Relaxed structures: Fm-3m K2SnCl6(100) on P4/mmm K2PdCl4(001)

1 cell of K2SnCl6(100) on 1 of K2PdCl4(001), with [01-1] along [100]; the film is strained by +0.2% and +0.2% in the plane and −0.1% along its normal. The learned potential PET-MAD placed the film on the substrate, for up to three pairs of terminations. DFT then relaxed up to 6 Å on each side of the interface, with the rest of the substrate held and the rest of the film rigid, and the same atoms of each slab alone.

The interface (44 Cl, 18 K, 5 Pd and 4 Sn atoms), relaxed in r2SCAN+rVV10:
71
Lattice="7.0043 0 0 0 7.0043 0 0 0 53.76" pbc="T T F"
K 0.012 3.504 7.075
Cl 1.639 1.634 8.779
Cl 5.358 1.631 8.758
Cl 1.641 5.364 8.786
Cl 5.36 5.363 8.773
Pd 7.002 7.001 8.815
K 3.504 0.002 10.739
K 7.001 3.503 10.845
Pd 0 0 12.812
Cl 1.637 1.637 12.812
Cl 5.367 1.637 12.812
Cl 1.637 5.367 12.812
Cl 5.367 5.367 12.812
K 3.502 0 14.817
K 0 3.502 14.817
Pd 0 0 16.823
Cl 1.637 1.637 16.823
Cl 5.367 1.637 16.823
Cl 1.637 5.367 16.823
Cl 5.367 5.367 16.823
K 3.502 0 18.828
K 0 3.502 18.828
Pd 0 0 20.834
Cl 1.637 1.637 20.834
Cl 5.367 1.637 20.834
Cl 1.637 5.367 20.834
Cl 5.367 5.367 20.834
K 7.002 3.499 22.84
K 3.499 7.001 22.84
Cl 1.625 1.622 24.837
Cl 5.371 1.624 24.836
Cl 1.624 5.367 24.838
Cl 5.368 5.369 24.836
Pd 6.999 6.997 24.784
K 6.994 3.497 26.929
K 3.494 6.996 26.928
Cl 3.499 3.489 26.96
Cl 5.023 1.574 29.373
Cl 1.573 1.954 29.359
Sn 3.488 3.49 29.355
Cl 5.403 5.025 29.371
Cl 1.952 5.405 29.358
Cl 3.479 3.492 31.788
K 6.988 3.484 31.864
K 3.483 6.989 31.868
Cl 6.99 6.984 31.879
Cl 1.756 1.663 34.309
Cl 5.312 1.757 34.311
Cl 1.662 5.218 34.317
Cl 5.217 5.314 34.32
Sn 6.989 6.99 34.314
Cl 3.485 3.482 36.816
K 6.989 3.489 36.781
K 3.487 6.989 36.785
Cl 6.991 6.995 36.75
Cl 5.258 5.165 39.247
Cl 1.81 5.259 39.249
Cl 5.164 1.716 39.255
Cl 1.715 1.811 39.258
Sn 3.487 3.487 39.252
Cl 3.487 3.494 41.691
K 3.486 6.988 41.656
K 6.989 3.485 41.758
Cl 6.991 6.976 41.794
Cl 1.723 1.694 44.182
Cl 5.27 1.71 44.19
Cl 1.707 5.26 44.21
Cl 5.252 5.277 44.202
Sn 6.991 6.986 44.239
K 3.488 7.002 46.106
Cl 6.991 7.003 46.694

The strained slab of Fm-3m K2SnCl6(100) alone (24 Cl, 8 K and 4 Sn atoms), relaxed in r2SCAN+rVV10:
36
Lattice="7.0043 0 0 0 7.0043 0 0 0 33.6" pbc="T T F"
Cl 3.538 3.423 6.889
K 6.954 3.434 7.488
Sn 3.483 3.501 9.339
Cl 1.752 5.219 9.309
Cl 1.753 1.778 9.412
Cl 5.22 5.217 9.371
Cl 5.212 1.776 9.47
Cl 3.447 3.559 11.785
K 3.477 6.987 11.809
K 6.981 3.489 11.919
Cl 6.996 6.969 11.894
Cl 1.756 1.661 14.325
Cl 5.312 1.755 14.327
Cl 1.662 5.216 14.333
Cl 5.217 5.312 14.336
Sn 6.989 6.988 14.33
Cl 3.486 3.48 16.832
K 6.989 3.487 16.798
K 3.487 6.987 16.802
Cl 6.991 6.993 16.767
Cl 5.164 1.714 19.271
Cl 1.715 1.81 19.274
Sn 3.487 3.486 19.268
Cl 5.258 5.164 19.263
Cl 1.81 5.258 19.265
Cl 3.487 3.492 21.708
K 3.487 6.986 21.673
K 6.989 3.483 21.774
Cl 6.991 6.974 21.81
Cl 1.724 1.692 24.199
Cl 5.27 1.708 24.207
Cl 1.707 5.258 24.226
Cl 5.252 5.275 24.219
Sn 6.991 6.984 24.255
K 3.488 7 26.122
Cl 6.991 7.001 26.71
